Relaxed structures from a DFT study of W at the (21-31) twin boundary in hcp Ru

They can include metastable forms and reference structures, such as a clean host or a free molecule. Learned potentials proposed many of the starting structures, and made any amorphous part.

A periodic cell (Ru167W), relaxed in r2SCAN with the first 24 atoms held:
168
Lattice="8.6692 6.1701 0 -6.474 6.1701 0 0 0 24.8674" pbc="T T T"
Ru -2.416 6.273 0.571
Ru 2.632 6.273 0.571
Ru 7.68 6.273 0.571
Ru -1.919 2.56 0.914
Ru 3.129 2.56 0.914
Ru 1.702 8.73 0.914
Ru -0.534 4.715 1.592
Ru 4.514 4.715 1.592
Ru 3.087 10.885 1.592
Ru 0.551 2.303 1.689
Ru -0.875 8.473 1.689
Ru 4.173 8.473 1.689
Ru -2.361 2.955 23.524
Ru 2.687 2.955 23.524
Ru -3.431 5.287 23.465
Ru 1.617 5.287 23.465
Ru 6.665 5.287 23.465
Ru 1.261 9.125 23.524
Ru 0.234 3.251 24.295
Ru -1.192 9.421 24.295
Ru 3.856 9.421 24.295
Ru -5.105 6.892 24.648
Ru -0.057 6.892 24.648
Ru 4.99 6.892 24.648
Ru -3.016 4.409 2.401
Ru 2.032 4.409 2.402
Ru 0.606 10.579 2.403
Ru -4.114 6.791 2.511
Ru 0.933 6.791 2.512
Ru 5.981 6.791 2.512
Ru -0.158 0.358 3.261
Ru -1.585 6.528 3.26
Ru 3.463 6.528 3.261
Ru -1.243 2.753 3.477
Ru 3.805 2.753 3.478
Ru 2.379 8.923 3.478
Ru 1.278 2.459 4.16
Ru -0.148 8.629 4.16
Ru 4.899 8.629 4.16
Ru -4.86 4.864 4.258
Ru 0.187 4.863 4.256
Ru 5.236 4.863 4.259
Ru -2.337 4.573 4.992
Ru 2.712 4.573 4.993
Ru 1.285 10.743 4.994
Ru -3.403 6.969 5.137
Ru 1.646 6.969 5.137
Ru 6.693 6.968 5.137
Ru 0.546 0.507 5.856
Ru -0.88 6.678 5.855
Ru 4.168 6.678 5.858
Ru -0.529 2.927 6.019
Ru -1.954 9.098 6.021
Ru 3.092 9.098 6.022
Ru 2.002 2.615 6.733
Ru 0.575 8.786 6.733
Ru 5.622 8.785 6.733
Ru -4.132 5.033 6.879
Ru 0.92 5.034 6.878
Ru 5.966 5.035 6.881
Ru -1.607 4.749 7.625
Ru 3.446 4.749 7.63
Ru 2.016 10.919 7.635
Ru -2.663 7.142 7.758
Ru 2.388 7.144 7.76
Ru 7.437 7.142 7.758
Ru -5.191 6.846 8.474
Ru -0.147 6.843 8.468
Ru 4.906 6.846 8.477
Ru 0.194 3.094 8.592
Ru -1.23 9.265 8.599
Ru 3.819 9.265 8.597
Ru -2.304 2.797 9.278
Ru 2.749 2.795 9.28
Ru 1.323 8.975 9.281
Ru -3.439 5.18 9.53
Ru 1.617 5.173 9.515
Ru 6.656 5.177 9.538
Ru -0.916 4.897 10.239
Ru 4.126 4.891 10.267
Ru 2.698 11.061 10.267
Ru -0.532 1.111 10.354
Ru -1.96 7.28 10.364
Ru 3.101 7.28 10.362
Ru 0.591 7.042 10.995
Ru -4.477 7.058 11.025
Ru 5.636 7.056 11.033
Ru 0.94 3.226 11.074
Ru -0.492 9.379 11.095
Ru 4.56 9.381 11.092
Ru -1.648 2.927 11.855
Ru 3.377 2.914 11.872
Ru 1.959 9.083 11.865
Ru -2.806 5.431 12.196
Ru 2.258 5.444 12.203
Ru 7.31 5.45 12.21
Ru -5.482 6.087 13.005
W -0.483 6.067 13.009
Ru 4.614 6.079 13.004
Ru 0.514 3.603 13.347
Ru -0.929 9.79 13.348
Ru 4.114 9.789 13.351
Ru -0.897 1.463 14.029
Ru -2.323 7.648 14.049
Ru 2.725 7.629 14.023
Ru -1.972 3.872 14.12
Ru 3.068 3.889 14.126
Ru 1.647 10.048 14.125
Ru 5.206 7.936 14.841
Ru 1.585 1.763 14.854
Ru -3.782 5.557 14.946
Ru 0.171 7.957 14.854
Ru 1.27 5.557 14.964
Ru 6.311 5.556 14.953
Ru -1.269 5.816 15.707
Ru 3.789 5.825 15.702
Ru 2.354 11.989 15.701
Ru -0.184 3.429 15.914
Ru -1.61 9.597 15.914
Ru 3.44 9.594 15.918
Ru -2.702 3.721 16.595
Ru 2.346 3.715 16.599
Ru 0.922 9.892 16.606
Ru -3.044 7.486 16.704
Ru 2.013 7.486 16.697
Ru 7.056 7.485 16.696
Ru 0.908 1.606 17.434
Ru -0.512 7.772 17.433
Ru 4.537 7.775 17.436
Ru -4.494 5.378 17.576
Ru 0.553 5.376 17.579
Ru 5.601 5.381 17.582
Ru -1.972 5.667 18.3
Ru 3.079 5.666 18.296
Ru 1.65 11.835 18.293
Ru -0.894 3.249 18.461
Ru 4.157 3.247 18.461
Ru 2.73 9.418 18.465
Ru -3.425 3.558 19.172
Ru 1.624 3.558 19.173
Ru 0.198 9.729 19.173
Ru -3.768 7.311 19.322
Ru 1.282 7.31 19.319
Ru 6.33 7.309 19.32
Ru 0.181 1.425 20.073
Ru -1.245 7.594 20.072
Ru 3.802 7.593 20.071
Ru -5.239 5.202 20.197
Ru -0.19 5.201 20.201
Ru 4.857 5.201 20.2
Ru -2.706 5.496 20.914
Ru 2.342 5.495 20.916
Ru 7.39 5.495 20.916
Ru -1.618 3.079 21.035
Ru 3.43 3.078 21.035
Ru 2.004 9.248 21.036
Ru 0.88 3.373 21.72
Ru -0.546 9.544 21.721
Ru 4.502 9.544 21.719
Ru -4.458 7.163 21.971
Ru 0.59 7.163 21.971
Ru 5.637 7.164 21.971
Ru -0.5 1.278 22.699
Ru -1.927 7.448 22.699
Ru 3.121 7.448 22.699
Ru -0.889 5.061 22.798
Ru 4.159 5.062 22.799
Ru 2.733 11.232 22.798

A periodic cell (Ru167W), relaxed in r2SCAN with the first 24 atoms held:
168
Lattice="8.6692 6.1701 0 -6.474 6.1701 0 0 0 24.8674" pbc="T T T"
Ru -2.416 6.273 0.571
Ru 2.632 6.273 0.571
Ru 7.68 6.273 0.571
Ru -1.919 2.56 0.914
Ru 3.129 2.56 0.914
Ru 1.702 8.73 0.914
Ru -0.534 4.715 1.592
Ru 4.514 4.715 1.592
Ru 3.087 10.885 1.592
Ru 0.551 2.303 1.689
Ru -0.875 8.473 1.689
Ru 4.173 8.473 1.689
Ru -2.361 2.955 23.524
Ru 2.687 2.955 23.524
Ru -3.431 5.287 23.465
Ru 1.617 5.287 23.465
Ru 6.665 5.287 23.465
Ru 1.261 9.125 23.524
Ru 0.234 3.251 24.295
Ru -1.192 9.421 24.295
Ru 3.856 9.421 24.295
Ru -5.105 6.892 24.648
Ru -0.057 6.892 24.648
Ru 4.99 6.892 24.648
Ru -3.016 4.41 2.402
Ru 2.032 4.41 2.403
Ru 0.606 10.58 2.402
Ru -4.115 6.792 2.512
Ru 0.933 6.791 2.512
Ru 5.981 6.792 2.513
Ru -0.159 0.359 3.262
Ru -1.585 6.53 3.262
Ru 3.462 6.529 3.261
Ru -1.243 2.755 3.479
Ru 3.805 2.755 3.478
Ru 2.379 8.925 3.478
Ru 1.277 2.461 4.161
Ru -0.149 8.631 4.16
Ru 4.898 8.631 4.161
Ru -4.861 4.865 4.258
Ru 0.186 4.865 4.258
Ru 5.234 4.865 4.259
Ru -2.338 4.575 4.994
Ru 2.71 4.575 4.995
Ru 1.284 10.745 4.994
Ru -3.403 6.971 5.138
Ru 1.644 6.971 5.137
Ru 6.692 6.971 5.138
Ru 0.545 0.51 5.858
Ru -0.881 6.68 5.857
Ru 4.167 6.68 5.858
Ru -0.53 2.931 6.021
Ru -1.956 9.101 6.022
Ru 3.091 9.102 6.022
Ru 2 2.619 6.734
Ru 0.574 8.789 6.734
Ru 5.622 8.789 6.734
Ru -4.131 5.038 6.882
Ru 0.917 5.038 6.881
Ru 5.964 5.038 6.881
Ru -1.606 4.754 7.631
Ru 3.442 4.753 7.632
Ru 2.015 10.924 7.632
Ru -2.661 7.145 7.76
Ru 2.388 7.146 7.76
Ru 7.435 7.146 7.761
Ru -5.192 6.852 8.479
Ru -0.144 6.85 8.476
Ru 4.904 6.851 8.476
Ru 0.195 3.098 8.599
Ru -1.232 9.268 8.598
Ru 3.814 9.268 8.596
Ru -2.304 2.802 9.28
Ru 2.748 2.801 9.281
Ru 1.316 8.973 9.281
Ru -3.44 5.184 9.529
Ru 1.609 5.179 9.531
Ru 6.654 5.182 9.532
Ru -0.922 4.897 10.257
Ru 4.122 4.898 10.264
Ru 2.694 11.067 10.258
Ru -0.535 1.115 10.365
Ru -1.961 7.283 10.359
Ru 3.088 7.285 10.355
Ru -4.466 7.056 11.03
Ru 0.581 7.059 11.024
Ru 5.627 7.061 11.029
Ru 0.944 3.217 11.085
Ru -0.491 9.39 11.09
Ru 4.556 9.395 11.085
Ru -1.662 2.935 11.852
Ru 3.389 2.918 11.864
Ru 1.964 9.088 11.858
Ru 7.29 5.442 12.206
Ru -2.791 5.454 12.216
Ru 2.257 5.453 12.208
Ru -5.487 6.022 12.983
Ru -0.44 6.096 12.996
Ru 4.616 6.076 13
Ru 0.466 3.667 13.335
Ru 4.125 9.766 13.348
Ru -0.924 9.789 13.353
Ru -0.917 1.455 14.003
Ru -2.295 7.631 14.028
Ru 2.731 7.627 14.028
Ru -1.978 3.863 14.125
Ru 3.068 3.883 14.12
Ru 1.651 10.039 14.12
W 1.596 1.765 14.771
Ru 0.175 7.936 14.849
Ru -3.772 5.537 14.948
Ru 6.313 5.554 14.947
Ru 5.205 7.932 14.852
Ru 1.266 5.556 14.954
Ru -1.278 5.821 15.696
Ru 3.78 5.817 15.707
Ru 2.353 11.988 15.703
Ru -0.179 3.415 15.91
Ru -1.614 9.59 15.912
Ru 3.44 9.591 15.916
Ru -2.705 3.709 16.606
Ru 2.346 3.732 16.599
Ru 0.916 9.882 16.596
Ru -3.047 7.487 16.691
Ru 2.008 7.48 16.701
Ru 7.06 7.477 16.694
Ru 0.902 1.59 17.438
Ru -0.506 7.774 17.43
Ru 4.535 7.77 17.435
Ru -4.5 5.376 17.575
Ru 0.547 5.377 17.576
Ru 5.6 5.372 17.578
Ru -1.972 5.658 18.293
Ru 3.077 5.665 18.298
Ru 1.651 11.836 18.293
Ru -0.893 3.245 18.459
Ru 4.154 3.243 18.459
Ru 2.725 9.415 18.461
Ru -3.426 3.556 19.171
Ru 1.622 3.552 19.168
Ru 0.195 9.723 19.173
Ru -3.765 7.306 19.317
Ru 1.281 7.308 19.322
Ru 6.328 7.307 19.321
Ru 0.18 1.421 20.075
Ru -1.244 7.589 20.069
Ru 3.801 7.59 20.07
Ru -5.239 5.199 20.198
Ru -0.191 5.197 20.197
Ru 4.857 5.199 20.199
Ru -2.706 5.493 20.916
Ru 2.341 5.493 20.916
Ru 7.388 5.492 20.917
Ru -1.62 3.079 21.037
Ru 3.429 3.074 21.033
Ru 2.003 9.246 21.034
Ru 0.879 3.373 21.722
Ru -0.547 9.542 21.719
Ru 4.501 9.543 21.72
Ru -4.458 7.163 21.973
Ru 0.589 7.162 21.971
Ru 5.635 7.163 21.969
Ru -0.5 1.278 22.692
Ru -1.927 7.448 22.698
Ru 3.121 7.446 22.699
Ru -0.889 5.062 22.799
Ru 4.159 5.06 22.799
Ru 2.733 11.231 22.799

A periodic cell (Ru167W), relaxed in r2SCAN with the first 24 atoms held:
168
Lattice="8.6692 6.1701 0 -6.474 6.1701 0 0 0 24.8674" pbc="T T T"
Ru -2.416 6.273 0.571
Ru 2.632 6.273 0.571
Ru 7.68 6.273 0.571
Ru -1.919 2.56 0.914
Ru 3.129 2.56 0.914
Ru 1.702 8.73 0.914
Ru -0.534 4.715 1.592
Ru 4.514 4.715 1.592
Ru 3.087 10.885 1.592
Ru 0.551 2.303 1.689
Ru -0.875 8.473 1.689
Ru 4.173 8.473 1.689
Ru -2.361 2.955 23.524
Ru 2.687 2.955 23.524
Ru -3.431 5.287 23.465
Ru 1.617 5.287 23.465
Ru 6.665 5.287 23.465
Ru 1.261 9.125 23.524
Ru 0.234 3.251 24.295
Ru -1.192 9.421 24.295
Ru 3.856 9.421 24.295
Ru -5.105 6.892 24.648
Ru -0.057 6.892 24.648
Ru 4.99 6.892 24.648
Ru -3.016 4.409 2.407
Ru 2.031 4.409 2.403
Ru 0.606 10.579 2.403
Ru -4.115 6.792 2.512
Ru 0.933 6.791 2.512
Ru 5.981 6.79 2.511
Ru -0.158 0.358 3.261
Ru -1.585 6.529 3.26
Ru 3.462 6.528 3.261
Ru -1.243 2.751 3.476
Ru 3.806 2.753 3.478
Ru 2.378 8.922 3.478
Ru 1.279 2.459 4.159
Ru -0.148 8.63 4.159
Ru 4.898 8.628 4.158
Ru -4.864 4.861 4.256
Ru 0.186 4.862 4.259
Ru 5.233 4.864 4.258
Ru -2.339 4.571 4.987
Ru 2.711 4.572 4.993
Ru 1.284 10.741 4.996
Ru -3.402 6.966 5.135
Ru 1.643 6.968 5.138
Ru 6.692 6.969 5.138
Ru 0.546 0.507 5.857
Ru -0.88 6.676 5.862
Ru 4.166 6.675 5.857
Ru -0.529 2.928 6.022
Ru -1.956 9.097 6.023
Ru 3.094 9.1 6.021
Ru 2.007 2.612 6.732
Ru 0.576 8.788 6.734
Ru 5.623 8.785 6.735
Ru -4.129 5.031 6.881
Ru 0.918 5.031 6.885
Ru 5.966 5.035 6.879
Ru 3.447 4.749 7.627
Ru -1.599 4.754 7.627
Ru 2.016 10.919 7.632
Ru -2.661 7.143 7.762
Ru 2.383 7.139 7.761
Ru 7.434 7.139 7.759
Ru -5.191 6.846 8.476
Ru -0.15 6.844 8.472
Ru 4.897 6.84 8.474
Ru 0.193 3.089 8.596
Ru -1.233 9.263 8.601
Ru 3.812 9.26 8.596
Ru -2.315 2.779 9.282
Ru 2.728 2.804 9.277
Ru 1.316 8.97 9.285
Ru -3.437 5.173 9.524
Ru 1.606 5.185 9.538
Ru 6.653 5.176 9.526
W -0.931 4.879 10.311
Ru 4.123 4.89 10.266
Ru 2.688 11.07 10.265
Ru -0.538 1.115 10.367
Ru -1.958 7.289 10.357
Ru 3.082 7.28 10.361
Ru -4.452 7.034 11.016
Ru 5.619 7.044 11.021
Ru 0.586 7.065 11.048
Ru 0.95 3.183 11.104
Ru -0.489 9.395 11.093
Ru 4.549 9.39 11.087
Ru -1.687 2.907 11.877
Ru 3.4 2.916 11.87
Ru 1.97 9.098 11.865
Ru -2.8 5.443 12.224
Ru 2.263 5.443 12.206
Ru 7.299 5.455 12.213
Ru -5.491 6.083 13.004
Ru -0.43 6.096 13.023
Ru 4.609 6.073 13.009
Ru 0.484 3.638 13.343
Ru -0.93 9.792 13.354
Ru 4.117 9.799 13.351
Ru -0.886 1.462 14.042
Ru -2.314 7.635 14.04
Ru 2.732 7.635 14.03
Ru -1.976 3.877 14.136
Ru 3.067 3.878 14.126
Ru 1.646 10.051 14.126
Ru 1.59 1.774 14.838
Ru 0.167 7.946 14.849
Ru 5.213 7.939 14.839
Ru -3.785 5.563 14.955
Ru 1.262 5.564 14.955
Ru 6.312 5.56 14.951
Ru -1.269 5.822 15.709
Ru 3.781 5.82 15.7
Ru 2.354 11.989 15.704
Ru -0.178 3.426 15.915
Ru -1.61 9.595 15.917
Ru 3.441 9.594 15.915
Ru -2.701 3.72 16.599
Ru 2.346 3.72 16.599
Ru 0.92 9.89 16.598
Ru -3.038 7.486 16.699
Ru 2.012 7.485 16.699
Ru 7.058 7.484 16.699
Ru 0.913 1.605 17.431
Ru -0.514 7.775 17.434
Ru 4.535 7.775 17.433
Ru -4.496 5.378 17.578
Ru 0.553 5.378 17.579
Ru 5.6 5.379 17.577
Ru -1.971 5.668 18.298
Ru 3.078 5.667 18.296
Ru 1.652 11.837 18.296
Ru -0.893 3.248 18.462
Ru 4.155 3.248 18.462
Ru 2.729 9.418 18.461
Ru -3.424 3.558 19.173
Ru 1.623 3.559 19.173
Ru 0.198 9.729 19.172
Ru -3.767 7.311 19.321
Ru 1.281 7.311 19.321
Ru 6.329 7.31 19.321
Ru 0.181 1.424 20.071
Ru -1.245 7.594 20.072
Ru 3.803 7.594 20.07
Ru -5.238 5.202 20.199
Ru -0.191 5.202 20.199
Ru 4.857 5.202 20.198
Ru -2.706 5.496 20.916
Ru 2.342 5.495 20.916
Ru 7.39 5.495 20.916
Ru -1.618 3.078 21.035
Ru 3.429 3.078 21.036
Ru 2.004 9.248 21.035
Ru 0.88 3.374 21.719
Ru -0.546 9.544 21.719
Ru 4.501 9.544 21.72
Ru -4.458 7.163 21.971
Ru 0.59 7.163 21.971
Ru 5.637 7.164 21.971
Ru -0.5 1.278 22.699
Ru -1.926 7.448 22.699
Ru 3.121 7.448 22.699
Ru -0.888 5.061 22.799
Ru 4.159 5.062 22.798
Ru 2.733 11.232 22.799

A periodic cell (Ru167W), relaxed in r2SCAN with the first 24 atoms held:
168
Lattice="8.6692 6.1701 0 -6.474 6.1701 0 0 0 24.8674" pbc="T T T"
Ru -2.416 6.273 0.571
Ru 2.632 6.273 0.571
Ru 7.68 6.273 0.571
Ru -1.919 2.56 0.914
Ru 3.129 2.56 0.914
Ru 1.702 8.73 0.914
Ru -0.534 4.715 1.592
Ru 4.514 4.715 1.592
Ru 3.087 10.885 1.592
Ru 0.551 2.303 1.689
Ru -0.875 8.473 1.689
Ru 4.173 8.473 1.689
Ru -2.361 2.955 23.524
Ru 2.687 2.955 23.524
Ru -3.431 5.287 23.465
Ru 1.617 5.287 23.465
Ru 6.665 5.287 23.465
Ru 1.261 9.125 23.524
Ru 0.234 3.251 24.295
Ru -1.192 9.421 24.295
Ru 3.856 9.421 24.295
Ru -5.105 6.892 24.648
Ru -0.057 6.892 24.648
Ru 4.99 6.892 24.648
Ru -3.016 4.412 2.403
Ru 2.032 4.411 2.402
Ru 0.606 10.581 2.403
Ru -4.114 6.793 2.513
Ru 0.933 6.792 2.512
Ru 5.981 6.793 2.513
Ru -0.159 0.361 3.262
Ru -1.585 6.531 3.262
Ru 3.463 6.531 3.261
Ru -1.243 2.757 3.478
Ru 3.804 2.756 3.478
Ru 2.379 8.927 3.478
Ru 1.277 2.463 4.161
Ru -0.149 8.633 4.16
Ru 4.899 8.633 4.16
Ru -4.861 4.868 4.259
Ru 0.187 4.867 4.259
Ru 5.234 4.867 4.259
Ru -2.337 4.578 4.995
Ru 2.71 4.578 4.993
Ru 1.284 10.748 4.995
Ru -3.403 6.974 5.14
Ru 1.644 6.975 5.138
Ru 6.692 6.974 5.138
Ru 0.546 0.514 5.859
Ru -0.881 6.684 5.858
Ru 4.167 6.683 5.858
Ru -0.53 2.934 6.023
Ru -1.956 9.104 6.021
Ru 3.092 9.105 6.021
Ru 2 2.622 6.735
Ru 0.574 8.793 6.734
Ru 5.622 8.793 6.734
Ru -4.131 5.043 6.883
Ru 0.916 5.042 6.881
Ru 5.966 5.041 6.881
Ru -1.607 4.757 7.633
Ru 3.441 4.757 7.628
Ru 2.017 10.928 7.631
Ru -2.66 7.149 7.763
Ru 2.385 7.151 7.76
Ru 7.438 7.152 7.761
Ru -5.189 6.857 8.484
Ru -0.149 6.855 8.481
Ru 4.905 6.856 8.475
Ru 0.195 3.104 8.599
Ru -1.233 9.274 8.596
Ru 3.815 9.275 8.596
Ru -2.306 2.807 9.283
Ru 2.743 2.806 9.281
Ru 1.319 8.978 9.281
Ru -3.439 5.188 9.534
Ru 1.612 5.194 9.53
Ru 6.66 5.187 9.527
Ru 4.133 4.915 10.243
Ru -0.924 4.9 10.264
Ru 2.697 11.073 10.266
Ru -0.53 1.119 10.359
Ru -1.962 7.289 10.381
Ru 3.088 7.294 10.354
Ru -4.462 7.073 11.049
Ru 0.579 7.065 11.022
Ru 5.628 7.059 11.025
Ru 0.937 3.241 11.09
Ru -0.489 9.399 11.083
Ru 4.554 9.39 11.086
Ru 3.398 2.965 11.843
Ru -1.653 2.912 11.86
Ru 1.958 9.094 11.865
Ru -2.806 5.415 12.201
Ru 2.255 5.473 12.202
Ru 7.304 5.454 12.215
Ru -0.423 6.012 12.995
Ru -5.48 6.067 13.006
Ru 4.611 6.077 13.006
Ru -0.911 9.815 13.349
Ru 0.528 3.567 13.363
Ru 4.123 9.761 13.353
W -2.362 7.565 13.895
Ru -0.89 1.451 14.034
Ru 2.732 7.622 14.03
Ru -1.962 3.86 14.117
Ru 3.067 3.887 14.117
Ru 1.649 10.041 14.124
Ru 0.166 7.928 14.829
Ru 5.213 7.926 14.847
Ru 1.595 1.756 14.86
Ru -3.777 5.534 14.939
Ru 1.249 5.552 14.954
Ru 6.316 5.554 14.957
Ru -1.263 5.819 15.685
Ru 3.783 5.81 15.703
Ru 2.358 11.979 15.702
Ru -0.189 3.422 15.924
Ru -1.616 9.579 15.905
Ru 3.436 9.577 15.921
Ru -2.704 3.709 16.596
Ru 2.35 3.706 16.592
Ru 0.915 9.874 16.595
Ru -3.035 7.483 16.711
Ru 2.01 7.475 16.697
Ru 7.06 7.478 16.7
Ru 0.914 1.595 17.439
Ru -0.516 7.768 17.424
Ru 4.537 7.765 17.438
Ru -4.492 5.368 17.574
Ru 0.557 5.369 17.578
Ru 5.599 5.368 17.575
Ru -1.97 5.66 18.294
Ru 3.075 5.662 18.294
Ru 1.653 11.829 18.295
Ru -0.893 3.241 18.461
Ru 4.156 3.241 18.457
Ru 2.727 9.408 18.461
Ru 1.625 3.55 19.173
Ru -3.423 3.551 19.171
Ru 0.196 9.722 19.171
Ru -3.766 7.301 19.32
Ru 1.281 7.305 19.319
Ru 6.329 7.303 19.319
Ru 0.181 1.418 20.071
Ru -1.245 7.588 20.069
Ru 3.802 7.589 20.07
Ru -5.239 5.196 20.199
Ru -0.189 5.196 20.197
Ru 4.857 5.197 20.199
Ru -2.705 5.49 20.915
Ru 2.342 5.491 20.916
Ru 7.389 5.49 20.914
Ru -1.618 3.074 21.036
Ru 3.429 3.074 21.035
Ru 2.003 9.243 21.034
Ru 0.881 3.371 21.718
Ru -0.546 9.541 21.72
Ru 4.502 9.54 21.72
Ru -4.457 7.161 21.968
Ru 0.589 7.161 21.97
Ru 5.637 7.16 21.97
Ru -0.5 1.276 22.699
Ru -1.926 7.446 22.699
Ru 3.121 7.446 22.7
Ru -0.889 5.06 22.798
Ru 4.159 5.06 22.798
Ru 2.733 11.23 22.797

A periodic cell (Ru167W), relaxed in r2SCAN with the first 24 atoms held:
168
Lattice="8.6692 6.1701 0 -6.474 6.1701 0 0 0 24.8674" pbc="T T T"
Ru -2.416 6.273 0.571
Ru 2.632 6.273 0.571
Ru 7.68 6.273 0.571
Ru -1.919 2.56 0.914
Ru 3.129 2.56 0.914
Ru 1.702 8.73 0.914
Ru -0.534 4.715 1.592
Ru 4.514 4.715 1.592
Ru 3.087 10.885 1.592
Ru 0.551 2.303 1.689
Ru -0.875 8.473 1.689
Ru 4.173 8.473 1.689
Ru -2.361 2.955 23.524
Ru 2.687 2.955 23.524
Ru -3.431 5.287 23.465
Ru 1.617 5.287 23.465
Ru 6.665 5.287 23.465
Ru 1.261 9.125 23.524
Ru 0.234 3.251 24.295
Ru -1.192 9.421 24.295
Ru 3.856 9.421 24.295
Ru -5.105 6.892 24.648
Ru -0.057 6.892 24.648
Ru 4.99 6.892 24.648
Ru -3.018 4.411 2.403
Ru 2.032 4.411 2.399
Ru 0.605 10.58 2.402
Ru -4.115 6.793 2.512
Ru 0.932 6.792 2.511
Ru 5.98 6.792 2.512
Ru -0.16 0.359 3.262
Ru -1.587 6.531 3.258
Ru 3.461 6.529 3.264
Ru -1.245 2.754 3.476
Ru 3.804 2.755 3.477
Ru 2.378 8.925 3.477
Ru 1.275 2.462 4.16
Ru -0.15 8.63 4.161
Ru 4.899 8.633 4.159
Ru -4.863 4.865 4.26
Ru 0.185 4.867 4.25
Ru 5.233 4.863 4.26
Ru -2.338 4.575 4.994
Ru 2.708 4.575 4.995
Ru 1.283 10.748 4.991
Ru -3.406 6.973 5.137
Ru 1.642 6.971 5.14
Ru 6.689 6.971 5.134
Ru 0.541 0.511 5.858
Ru -0.884 6.682 5.861
Ru 4.165 6.681 5.859
Ru -0.533 2.933 6.023
Ru -1.957 9.094 6.021
Ru 3.091 9.106 6.019
Ru 1.995 2.621 6.736
Ru 0.57 8.794 6.737
Ru 5.618 8.788 6.736
Ru -4.133 5.039 6.882
Ru 0.905 5.03 6.875
Ru 5.971 5.045 6.884
Ru -1.606 4.751 7.632
Ru 3.44 4.759 7.623
Ru 2.011 10.919 7.633
Ru -2.665 7.142 7.756
Ru 7.428 7.141 7.759
Ru 2.385 7.159 7.766
Ru 4.896 6.85 8.483
Ru -5.194 6.854 8.477
Ru -0.152 6.86 8.476
Ru 0.186 3.095 8.589
Ru -1.249 9.286 8.604
Ru 3.811 9.27 8.6
Ru -2.309 2.804 9.283
Ru 2.745 2.789 9.285
Ru 1.314 8.972 9.286
Ru -3.446 5.188 9.522
Ru 6.659 5.183 9.525
W 1.605 5.195 9.552
Ru -0.937 4.895 10.276
Ru 4.12 4.904 10.278
Ru 2.697 11.072 10.261
Ru -0.536 1.113 10.356
Ru -1.953 7.283 10.366
Ru 3.091 7.299 10.374
Ru -4.467 7.05 11.026
Ru 5.63 7.06 11.03
Ru 0.93 3.201 11.107
Ru 0.565 7.075 11.058
Ru -0.491 9.4 11.088
Ru 4.563 9.406 11.093
Ru -1.66 2.92 11.87
Ru 3.379 2.921 11.867
Ru 1.964 9.105 11.866
Ru 2.246 5.445 12.244
Ru -2.801 5.453 12.226
Ru 7.304 5.457 12.213
Ru -5.481 6.07 13.01
Ru -0.438 6.056 13.019
Ru 4.612 6.072 13.004
Ru 0.506 3.614 13.365
Ru -0.922 9.78 13.35
Ru 4.126 9.783 13.355
Ru -0.887 1.455 14.033
Ru -2.312 7.628 14.032
Ru 2.735 7.632 14.03
Ru -1.969 3.868 14.129
Ru 3.082 3.863 14.132
Ru 1.651 10.045 14.125
Ru 1.596 1.76 14.844
Ru 0.169 7.93 14.84
Ru 5.217 7.932 14.841
Ru 6.314 5.552 14.948
Ru 1.27 5.55 14.951
Ru -3.78 5.551 14.951
Ru -1.263 5.813 15.701
Ru 3.786 5.813 15.699
Ru 2.359 11.983 15.702
Ru -0.178 3.417 15.921
Ru -1.602 9.587 15.918
Ru 3.443 9.588 15.917
Ru -2.699 3.713 16.599
Ru 2.35 3.713 16.601
Ru 0.924 9.883 16.597
Ru -3.034 7.478 16.699
Ru 2.014 7.478 16.697
Ru 7.061 7.478 16.699
Ru 0.917 1.598 17.434
Ru -0.509 7.768 17.433
Ru 4.538 7.768 17.433
Ru -4.492 5.372 17.578
Ru 0.555 5.372 17.58
Ru 5.603 5.372 17.577
Ru -1.969 5.661 18.297
Ru 3.08 5.662 18.296
Ru 1.654 11.832 18.296
Ru -0.891 3.242 18.462
Ru 4.158 3.242 18.462
Ru 2.731 9.412 18.461
Ru -3.422 3.553 19.172
Ru 1.626 3.553 19.173
Ru 0.2 9.724 19.172
Ru -3.764 7.306 19.321
Ru 1.284 7.306 19.321
Ru 6.331 7.306 19.32
Ru 0.183 1.42 20.071
Ru -1.243 7.59 20.071
Ru 3.805 7.59 20.071
Ru -5.237 5.198 20.198
Ru -0.189 5.198 20.198
Ru 4.859 5.198 20.198
Ru -2.704 5.492 20.916
Ru 2.344 5.492 20.915
Ru 7.391 5.492 20.916
Ru -1.617 3.075 21.035
Ru 3.431 3.075 21.035
Ru 2.005 9.245 21.035
Ru 0.881 3.372 21.72
Ru -0.545 9.542 21.719
Ru 4.503 9.542 21.72
Ru -4.457 7.162 21.971
Ru 0.591 7.161 21.97
Ru 5.638 7.161 21.971
Ru -0.5 1.277 22.7
Ru -1.926 7.446 22.699
Ru 3.122 7.447 22.699
Ru -0.888 5.06 22.799
Ru 4.16 5.06 22.798
Ru 2.733 11.23 22.798
